Relaxed surfaces of BiLa4Te3 (I4/mmm)

Miller indices refer to the conventional cell with roughly a = 6.5 Å, c = 13.0 Å. A slab's termination, or an adsorbate's site, needn't be the most stable one. Unless it was free, the lattice is the bulk crystal's, which may come from another functional.

A (001) slab (2 Bi, 8 La and 6 Te atoms), relaxed in r2SCAN+rVV10 with the first 8 atoms held:
16
Lattice="6.5024 0 0 0 6.5024 0 0 0 25.4063" pbc="T T F"
Bi 0 0 11.079
La 3.251 0 11.079
La 0 3.251 11.079
Te 3.251 3.251 11.079
La 0 0 14.338
Te 3.251 0 14.333
Te 0 3.251 14.333
La 3.251 3.251 14.327
Te 3.251 0 7.67
Te 0 3.251 7.67
La 0 0 7.98
La 3.251 3.251 8.014
La 3.251 0 17.438
La 0 3.251 17.438
Te 0 0 17.701
Bi 3.251 3.251 17.76
